Relaxed structures from a DFT study of interstitial F at the Σ5 (310)[001] symmetric tilt grain boundary in CsCl-type RhAl

They can include metastable forms and reference structures, such as a clean host or a free molecule. Learned potentials proposed many of the starting structures, and made any amorphous part.

A periodic cell (Al78FRh78), relaxed in r2SCAN with the first 24 atoms held:
157
Lattice="8.9356 0 0 0 9.419 0 0 0 25.4271" pbc="T T T"
Rh 0 4.357 0
Rh 2.979 4.357 0
Rh 5.957 4.357 0
Al 1.489 8.92 0
Al 4.468 8.92 0
Al 7.446 8.92 0
Rh 0 1.324 1.293
Rh 2.979 1.324 1.293
Rh 5.957 1.324 1.293
Al 1.489 6.071 1.302
Al 4.468 6.071 1.302
Al 7.446 6.071 1.302
Al 1.489 3.238 1.938
Al 4.468 3.238 1.938
Al 7.446 3.238 1.938
Al 1.489 3.238 23.49
Al 4.468 3.238 23.49
Al 7.446 3.238 23.49
Rh 0 1.324 24.134
Rh 2.979 1.324 24.134
Rh 5.957 1.324 24.134
Al 1.489 6.071 24.125
Al 4.468 6.071 24.125
Al 7.446 6.071 24.125
Rh 8.933 7.965 2.048
Rh 2.98 7.968 2.062
Rh 5.954 7.969 2.069
Al 1.49 0.459 3.048
Al 7.442 0.46 3.05
Al 4.466 0.461 3.054
Rh 2.976 5.118 3.054
Rh 5.957 5.118 3.053
Rh 8.935 5.117 3.054
Rh 2.975 2.374 4.013
Rh 5.952 2.377 4.008
Rh 8.934 2.377 4.017
Al 1.489 7.08 3.951
Al 4.465 7.081 3.96
Al 7.444 7.08 3.953
Al 4.466 4.234 4.941
Al 7.445 4.232 4.949
Rh 0.001 8.946 4.895
Rh 2.978 8.961 4.935
Rh 5.95 8.966 4.943
Al 1.486 4.231 4.951
Al 7.43 1.454 5.847
Rh 0 6.15 5.848
Rh 2.973 6.157 5.849
Rh 5.957 6.155 5.844
Al 1.486 1.446 5.864
Al 4.463 1.454 5.873
Rh 2.981 3.346 6.833
Rh 5.952 3.346 6.832
Al 7.432 8.042 6.814
Al 1.485 8.056 6.823
Al 4.464 8.055 6.836
Rh 8.932 3.34 6.864
Rh 8.873 0.51 7.643
Al 4.466 5.278 7.715
Al 7.468 5.275 7.749
Rh 2.963 0.536 7.759
Rh 5.949 0.538 7.754
Al 1.476 5.278 7.758
Al 1.506 2.456 8.715
Rh 2.979 7.127 8.692
Rh 5.951 7.13 8.683
Rh 8.929 7.166 8.679
Al 4.466 2.386 8.775
Al 7.45 2.417 8.752
Rh 3.011 4.373 9.595
Rh 5.95 4.399 9.573
Rh 0.018 4.406 9.667
Al 1.488 8.995 9.651
Al 4.465 9.07 9.664
Al 7.443 9.055 9.656
F 0.883 1.303 10.037
Rh 6.053 1.538 10.639
Al 4.466 6.243 10.767
Al 1.478 6.274 10.787
Al 7.463 6.266 10.774
Rh 3.199 1.583 10.859
Al 4.543 3.508 11.416
Al 1.694 3.628 11.436
Al 7.298 3.6 11.376
Rh 5.951 8.142 11.418
Rh 2.983 8.164 11.433
Rh 8.92 8.162 11.426
Rh 8.924 2.124 12.189
Al 4.501 0.485 12.796
Rh 0.009 5.112 12.771
Rh 3.027 5.208 12.797
Rh 5.941 5.175 12.792
Al 1.583 0.322 12.915
Al 7.352 0.337 12.854
Al 7.46 3.243 13.946
Al 1.476 3.246 13.966
Al 4.469 3.3 14.004
Rh 0.007 7.98 14.034
Rh 5.945 8.004 14.046
Rh 3.012 8.003 14.054
Al 1.493 6.101 14.717
Al 7.457 6.1 14.718
Al 4.482 6.105 14.774
Rh 0.006 1.348 14.883
Rh 3.004 1.395 14.859
Rh 5.946 1.391 14.856
Rh 0.003 4.231 15.784
Rh 2.971 4.23 15.779
Rh 5.977 4.229 15.779
Al 1.502 8.891 15.798
Al 4.478 8.909 15.814
Al 7.446 8.893 15.793
Al 1.494 2.306 16.709
Al 4.474 2.311 16.723
Al 7.452 2.306 16.709
Rh 0.006 7.005 16.771
Rh 2.983 7.002 16.775
Rh 5.966 7.003 16.774
Rh 0.005 0.432 17.681
Rh 2.983 0.427 17.7
Rh 5.964 0.429 17.701
Al 4.473 5.148 17.671
Al 1.491 5.152 17.676
Al 7.454 5.153 17.677
Rh 0.004 3.26 18.596
Rh 2.981 3.261 18.593
Rh 5.964 3.261 18.593
Al 1.493 7.956 18.616
Al 4.472 7.954 18.618
Al 7.453 7.956 18.616
Al 1.492 1.382 19.568
Al 4.471 1.381 19.571
Al 7.451 1.382 19.569
Rh 0.004 6.074 19.587
Rh 2.982 6.073 19.587
Rh 5.96 6.073 19.585
Al 1.491 4.174 20.494
Al 4.47 4.174 20.492
Al 7.45 4.175 20.494
Rh 0.003 8.909 20.481
Rh 2.981 8.905 20.491
Rh 5.96 8.905 20.491
Rh 0.002 2.329 21.416
Rh 2.98 2.329 21.415
Rh 5.959 2.329 21.415
Al 1.492 7.036 21.467
Al 4.47 7.036 21.468
Al 7.448 7.036 21.466
Al 1.491 0.432 22.381
Al 4.469 0.432 22.382
Al 7.447 0.432 22.381
Rh 0.001 5.089 22.38
Rh 2.98 5.088 22.379
Rh 5.958 5.088 22.378
Rh 0.001 7.955 23.351
Rh 2.979 7.953 23.355
Rh 5.959 7.954 23.355

A slab (Al78FRh78), relaxed in r2SCAN with the first 24 atoms held:
157
Lattice="8.9356 0 0 0 9.419 0 0 0 38.47" pbc="T T F"
Al 1.491 3.22 15.878
Al 4.47 3.22 15.878
Al 7.448 3.22 15.878
Rh 0.002 1.298 16.538
Rh 2.98 1.298 16.538
Rh 5.959 1.298 16.538
Al 1.491 6.065 16.52
Al 4.47 6.065 16.52
Al 7.448 6.065 16.52
Rh 0.002 4.334 17.822
Rh 2.98 4.334 17.822
Rh 5.959 4.334 17.822
Al 1.491 8.882 17.813
Al 4.47 8.882 17.813
Al 7.448 8.882 17.813
Rh 0.002 1.294 19.109
Rh 2.98 1.294 19.109
Rh 5.959 1.294 19.109
Al 1.491 6.041 19.126
Al 4.47 6.041 19.126
Al 7.448 6.041 19.126
Al 1.491 3.213 19.758
Al 4.47 3.213 19.758
Al 7.448 3.213 19.758
F 7.447 3.696 4.721
Al 7.449 3.246 6.325
Al 1.509 3.188 6.515
Al 4.453 3.188 6.515
Rh 0 1.395 7.341
Rh 5.96 1.394 7.341
Rh 2.98 1.373 7.357
Al 1.48 8.904 8.123
Al 4.481 8.904 8.123
Al 7.448 8.909 8.129
Rh -0.001 4.222 8.188
Rh 2.981 4.239 8.212
Rh 5.963 4.223 8.188
Al 1.483 2.375 9.127
Al 4.479 2.375 9.127
Al 7.448 2.386 9.092
Rh 2.98 7.115 9.129
Rh 5.962 7.111 9.132
Rh 8.934 7.111 9.132
Al 1.481 5.226 9.973
Al 4.48 5.226 9.973
Al 7.448 5.22 9.971
Rh 2.98 0.484 10.095
Rh 5.962 0.483 10.097
Rh 8.934 0.483 10.097
Al 1.49 7.982 10.945
Al 4.47 7.982 10.945
Al 7.448 7.98 10.949
Rh 2.981 3.312 11.01
Rh 5.963 3.309 11.016
Rh 8.935 3.308 11.016
Al 1.491 1.414 11.943
Al 4.47 1.414 11.943
Al 7.448 1.415 11.943
Rh 0.001 6.097 11.975
Rh 2.98 6.097 11.971
Rh 5.96 6.097 11.975
Al 1.491 4.204 12.87
Al 4.47 4.204 12.87
Al 7.448 4.204 12.874
Rh 0.002 8.921 12.865
Rh 2.98 8.922 12.864
Rh 5.958 8.921 12.865
Rh 0.002 2.344 13.824
Rh 2.98 2.344 13.821
Rh 5.958 2.344 13.824
Al 1.492 7.046 13.832
Al 4.469 7.046 13.832
Al 7.448 7.047 13.833
Al 1.491 0.436 14.752
Al 4.469 0.436 14.752
Al 7.448 0.436 14.751
Rh 0.002 5.091 14.782
Rh 2.98 5.091 14.78
Rh 5.958 5.091 14.782
Rh 0.002 7.95 15.737
Rh 2.981 7.95 15.737
Rh 5.959 7.95 15.736
Rh 0.001 7.935 19.903
Rh 2.98 7.935 19.902
Rh 5.958 7.935 19.903
Al 1.491 0.421 20.874
Al 4.469 0.421 20.874
Al 7.448 0.422 20.874
Rh 0.001 5.079 20.887
Rh 2.98 5.079 20.886
Rh 5.959 5.079 20.887
Rh 0.001 2.323 21.838
Rh 2.98 2.323 21.837
Rh 5.958 2.323 21.838
Al 1.491 7.028 21.795
Al 4.469 7.029 21.795
Al 7.448 7.028 21.795
Al 1.491 4.175 22.772
Al 4.47 4.175 22.772
Al 7.448 4.175 22.772
Rh 0.002 8.91 22.781
Rh 2.98 8.91 22.781
Rh 5.959 8.91 22.781
Al 1.491 1.391 23.69
Al 4.469 1.391 23.69
Al 7.448 1.391 23.69
Rh 0.002 6.086 23.698
Rh 2.981 6.085 23.698
Rh 5.959 6.086 23.698
Al 1.491 7.978 24.649
Al 4.47 7.978 24.649
Al 7.448 7.978 24.649
Rh 0.002 3.262 24.662
Rh 2.981 3.262 24.662
Rh 5.959 3.262 24.662
Rh 0.002 0.46 25.596
Rh 2.98 0.46 25.596
Rh 5.959 0.46 25.596
Al 1.491 5.153 25.598
Al 4.47 5.153 25.598
Al 7.448 5.153 25.598
Rh 0.002 7.05 26.519
Rh 2.98 7.05 26.518
Rh 5.959 7.05 26.519
Al 1.491 2.331 26.576
Al 4.47 2.331 26.576
Al 7.448 2.331 26.576
Rh 0.002 4.205 27.451
Rh 2.98 4.205 27.451
Rh 5.959 4.205 27.451
Al 1.491 8.97 27.481
Al 4.47 8.97 27.481
Al 7.448 8.97 27.481
Al 1.491 6.105 28.411
Al 4.469 6.105 28.411
Al 7.448 6.105 28.411
Rh 0.002 1.449 28.512
Rh 2.981 1.449 28.512
Rh 5.96 1.449 28.512
Rh 0.002 8.02 29.274
Rh 2.981 8.02 29.274
Rh 5.959 8.02 29.274
Al 1.491 3.329 29.484
Al 4.47 3.329 29.484
Al 7.448 3.329 29.484
Rh 0.001 5.223 30.193
Rh 2.98 5.223 30.193
Rh 5.958 5.223 30.193
Al 1.491 0.413 30.344
Al 4.47 0.413 30.344
Al 7.448 0.413 30.344
Al 1.491 6.962 31.217
Al 4.47 6.962 31.217
Al 7.448 6.962 31.217
Rh 0.002 8.768 31.982
Rh 2.981 8.768 31.982
Rh 5.959 8.768 31.982

A slab (Al78FRh78), relaxed in r2SCAN with the first 24 atoms held:
157
Lattice="8.9356 0 0 0 9.419 0 0 0 38.47" pbc="T T F"
Al 1.491 3.22 15.878
Al 4.47 3.22 15.878
Al 7.448 3.22 15.878
Rh 0.002 1.298 16.538
Rh 2.98 1.298 16.538
Rh 5.959 1.298 16.538
Al 1.491 6.065 16.52
Al 4.47 6.065 16.52
Al 7.448 6.065 16.52
Rh 0.002 4.334 17.822
Rh 2.98 4.334 17.822
Rh 5.959 4.334 17.822
Al 1.491 8.882 17.813
Al 4.47 8.882 17.813
Al 7.448 8.882 17.813
Rh 0.002 1.294 19.109
Rh 2.98 1.294 19.109
Rh 5.959 1.294 19.109
Al 1.491 6.041 19.126
Al 4.47 6.041 19.126
Al 7.448 6.041 19.126
Al 1.491 3.213 19.758
Al 4.47 3.213 19.758
Al 7.448 3.213 19.758
F 0.002 3.587 5.177
Al 1.382 3.213 6.43
Al 7.558 3.214 6.43
Al 4.47 3.191 6.496
Rh 2.95 1.406 7.314
Rh 5.989 1.406 7.314
Rh 0.002 1.34 7.406
Al 1.499 8.883 8.127
Al 4.469 8.937 8.106
Al 7.44 8.883 8.127
Rh 2.952 4.229 8.159
Rh 5.988 4.23 8.159
Rh 0.002 4.244 8.272
Al 1.494 2.38 9.12
Al 4.47 2.383 9.095
Al 7.446 2.38 9.12
Rh 0.001 7.096 9.139
Rh 2.988 7.121 9.127
Rh 5.95 7.12 9.127
Al 4.469 5.214 9.936
Al 1.516 5.233 9.995
Al 7.423 5.233 9.995
Rh 0.002 0.472 10.122
Rh 2.982 0.492 10.083
Rh 5.957 0.492 10.083
Al 1.493 7.981 10.947
Al 4.469 7.987 10.942
Al 7.446 7.981 10.947
Rh 0.002 3.303 11.034
Rh 2.985 3.313 11.003
Rh 5.955 3.313 11.003
Al 1.492 1.414 11.944
Al 4.469 1.415 11.936
Al 7.447 1.414 11.944
Rh 0.002 6.095 11.979
Rh 2.986 6.098 11.973
Rh 5.953 6.098 11.973
Al 1.494 4.204 12.873
Al 4.47 4.204 12.868
Al 7.445 4.204 12.873
Rh 0.001 8.918 12.874
Rh 2.981 8.924 12.86
Rh 5.957 8.924 12.86
Rh 0.001 2.344 13.829
Rh 2.981 2.345 13.82
Rh 5.957 2.344 13.82
Al 1.492 7.046 13.832
Al 4.469 7.049 13.834
Al 7.447 7.046 13.832
Al 1.491 0.436 14.752
Al 4.469 0.436 14.751
Al 7.448 0.436 14.752
Rh 0.002 5.09 14.783
Rh 2.981 5.091 14.782
Rh 5.958 5.091 14.781
Rh 0.002 7.95 15.739
Rh 2.981 7.951 15.736
Rh 5.959 7.951 15.736
Rh 0.001 7.935 19.902
Rh 2.98 7.935 19.902
Rh 5.958 7.935 19.903
Al 1.491 0.421 20.874
Al 4.469 0.421 20.874
Al 7.448 0.421 20.874
Rh 0.001 5.079 20.886
Rh 2.98 5.079 20.886
Rh 5.958 5.079 20.887
Rh 0.001 2.323 21.837
Rh 2.98 2.323 21.837
Rh 5.958 2.323 21.837
Al 1.491 7.028 21.795
Al 4.469 7.028 21.795
Al 7.448 7.028 21.795
Al 1.491 4.175 22.772
Al 4.47 4.175 22.772
Al 7.448 4.175 22.772
Rh 0.002 8.91 22.781
Rh 2.98 8.91 22.781
Rh 5.959 8.91 22.781
Al 1.491 1.391 23.69
Al 4.47 1.391 23.69
Al 7.448 1.391 23.69
Rh 0.002 6.085 23.698
Rh 2.981 6.085 23.698
Rh 5.959 6.085 23.698
Al 1.491 7.977 24.649
Al 4.47 7.977 24.649
Al 7.448 7.977 24.649
Rh 0.002 3.262 24.662
Rh 2.981 3.262 24.662
Rh 5.959 3.262 24.662
Rh 0.002 0.46 25.596
Rh 2.98 0.46 25.596
Rh 5.959 0.46 25.596
Al 1.491 5.153 25.598
Al 4.47 5.153 25.598
Al 7.448 5.153 25.598
Rh 0.002 7.049 26.518
Rh 2.98 7.049 26.518
Rh 5.959 7.049 26.518
Al 1.491 2.33 26.576
Al 4.47 2.33 26.576
Al 7.448 2.33 26.576
Rh 0.002 4.205 27.451
Rh 2.981 4.205 27.451
Rh 5.959 4.205 27.451
Al 1.491 8.97 27.481
Al 4.47 8.97 27.481
Al 7.448 8.97 27.481
Al 1.491 6.105 28.411
Al 4.469 6.105 28.411
Al 7.448 6.105 28.411
Rh 0.003 1.449 28.512
Rh 2.981 1.449 28.512
Rh 5.96 1.449 28.512
Rh 0.002 8.019 29.274
Rh 2.981 8.019 29.274
Rh 5.959 8.019 29.274
Al 1.491 3.329 29.483
Al 4.47 3.329 29.483
Al 7.448 3.329 29.483
Rh 0.001 5.222 30.193
Rh 2.98 5.222 30.193
Rh 5.958 5.222 30.193
Al 1.491 0.412 30.344
Al 4.47 0.412 30.344
Al 7.449 0.412 30.344
Al 1.491 6.962 31.217
Al 4.47 6.962 31.217
Al 7.448 6.962 31.217
Rh 0.002 8.767 31.981
Rh 2.981 8.767 31.981
Rh 5.959 8.767 31.981

A slab (Al78FRh78), relaxed in r2SCAN with the first 24 atoms held:
157
Lattice="8.9356 0 0 0 9.419 0 0 0 38.47" pbc="T T F"
Al 1.491 3.22 15.878
Al 4.47 3.22 15.878
Al 7.448 3.22 15.878
Rh 0.002 1.298 16.538
Rh 2.98 1.298 16.538
Rh 5.959 1.298 16.538
Al 1.491 6.065 16.52
Al 4.47 6.065 16.52
Al 7.448 6.065 16.52
Rh 0.002 4.334 17.822
Rh 2.98 4.334 17.822
Rh 5.959 4.334 17.822
Al 1.491 8.882 17.813
Al 4.47 8.882 17.813
Al 7.448 8.882 17.813
Rh 0.002 1.294 19.109
Rh 2.98 1.294 19.109
Rh 5.959 1.294 19.109
Al 1.491 6.041 19.126
Al 4.47 6.041 19.126
Al 7.448 6.041 19.126
Al 1.491 3.213 19.758
Al 4.47 3.213 19.758
Al 7.448 3.213 19.758
Al 1.492 3.184 6.507
Al 4.47 3.184 6.507
Al 7.449 3.184 6.507
Rh 0.002 1.374 7.342
Rh 2.981 1.374 7.342
Rh 5.959 1.374 7.342
Al 1.491 8.89 8.114
Al 4.469 8.89 8.114
Al 7.448 8.89 8.114
Rh 0.003 4.237 8.2
Rh 2.981 4.237 8.2
Rh 5.96 4.237 8.2
Al 1.491 2.374 9.122
Al 4.47 2.374 9.122
Al 7.448 2.374 9.122
Rh 0.001 7.11 9.134
Rh 2.979 7.11 9.134
Rh 5.958 7.11 9.134
Al 1.491 5.227 9.982
Al 4.47 5.227 9.982
Al 7.448 5.227 9.983
Rh 0.002 0.483 10.089
Rh 2.98 0.483 10.089
Rh 5.959 0.483 10.089
Al 1.491 7.981 10.946
Al 4.469 7.981 10.946
Al 7.448 7.981 10.946
Rh 0.002 3.311 11.01
Rh 2.981 3.311 11.01
Rh 5.959 3.311 11.01
Al 1.491 1.413 11.94
Al 4.469 1.413 11.94
Al 7.448 1.413 11.94
Rh 0.002 6.096 11.978
Rh 2.98 6.096 11.978
Rh 5.959 6.096 11.978
Al 1.491 4.204 12.873
Al 4.47 4.204 12.873
Al 7.448 4.203 12.873
Rh 0.001 8.922 12.862
Rh 2.98 8.922 12.862
Rh 5.958 8.922 12.862
Rh 0.001 2.344 13.82
Rh 2.98 2.344 13.82
Rh 5.958 2.344 13.82
Al 1.491 7.048 13.834
Al 4.469 7.048 13.834
Al 7.448 7.048 13.834
Al 1.491 0.436 14.751
Al 4.469 0.436 14.751
Al 7.448 0.436 14.751
Rh 0.002 5.09 14.783
Rh 2.98 5.09 14.783
Rh 5.959 5.09 14.783
Rh 0.002 7.951 15.736
Rh 2.981 7.951 15.736
Rh 5.959 7.951 15.736
Rh 0.001 7.934 19.902
Rh 2.979 7.934 19.903
Rh 5.958 7.934 19.902
Al 1.491 0.421 20.874
Al 4.468 0.422 20.874
Al 7.448 0.421 20.873
Rh 0.002 5.079 20.887
Rh 2.98 5.079 20.887
Rh 5.958 5.079 20.887
Rh 0.001 2.324 21.836
Rh 2.98 2.324 21.838
Rh 5.958 2.324 21.836
Al 1.492 7.027 21.796
Al 4.469 7.027 21.796
Al 7.448 7.028 21.795
Al 1.491 4.176 22.775
Al 4.47 4.176 22.775
Al 7.448 4.176 22.773
Rh 0.003 8.909 22.775
Rh 2.98 8.91 22.78
Rh 5.958 8.909 22.775
Al 1.492 1.392 23.691
Al 4.468 1.392 23.691
Al 7.448 1.391 23.688
Rh 0.002 6.086 23.7
Rh 2.98 6.085 23.701
Rh 5.959 6.085 23.7
Al 1.49 7.978 24.649
Al 4.47 7.979 24.649
Al 7.448 7.98 24.646
Rh 0 3.262 24.661
Rh 2.98 3.265 24.663
Rh 5.961 3.262 24.661
Rh 0.002 0.458 25.582
Rh 2.98 0.461 25.594
Rh 5.958 0.458 25.582
Al 1.482 5.149 25.61
Al 4.479 5.149 25.61
Al 7.448 5.151 25.605
Rh 2.98 7.05 26.514
Rh 5.962 7.056 26.519
Rh 8.933 7.056 26.519
Al 1.487 2.335 26.573
Al 4.473 2.335 26.573
Al 7.448 2.332 26.582
Rh 2.98 4.205 27.452
Rh 5.968 4.204 27.458
Rh 8.928 4.204 27.458
Al 1.483 8.97 27.479
Al 4.477 8.97 27.479
Al 7.448 8.983 27.485
Al 1.482 6.117 28.401
Al 4.478 6.117 28.401
Al 7.448 6.105 28.408
Rh 0.005 1.446 28.484
Rh 2.981 1.444 28.5
Rh 5.957 1.445 28.484
Rh 2.98 8.021 29.268
Rh 5.975 8.037 29.286
Rh 8.921 8.037 29.286
Al 1.483 3.319 29.462
Al 4.477 3.319 29.462
Al 7.448 3.232 29.759
Rh 0.006 5.22 30.173
Rh 2.979 5.216 30.174
Rh 5.953 5.22 30.174
Al 1.482 0.406 30.328
Al 4.479 0.406 30.329
Al 7.448 0.522 30.459
Al 1.5 6.947 31.196
Al 4.46 6.946 31.196
Al 7.448 6.951 31.201
F 7.448 2.174 31.295
Rh 0.025 8.71 31.998
Rh 5.935 8.71 31.998
Rh 2.98 8.766 31.97
